Relaxed surfaces of Hf3Os2TaZr3 (I4mm)

Miller indices refer to the conventional cell with roughly a = 3.2 Å, c = 33.8 Å. A slab's termination, or an adsorbate's site, needn't be the most stable one. Unless it was free, the lattice is the bulk crystal's, which may come from another functional.

A (001) slab (Hf3Os2TaZr3), relaxed in r2SCAN with the first 4 atoms held:
9
Lattice="3.2392 0 0 0 3.2392 0 0 0 29.7488" pbc="T T F"
Hf 0 0 11.878
Os 1.62 1.62 13.481
Hf 0 0 15.119
Os 1.62 1.62 16.739
Zr 0 0 7.647
Zr 1.62 1.62 9.74
Hf 0 0 18.37
Ta 1.62 1.62 20.262
Zr 0 0 22.089
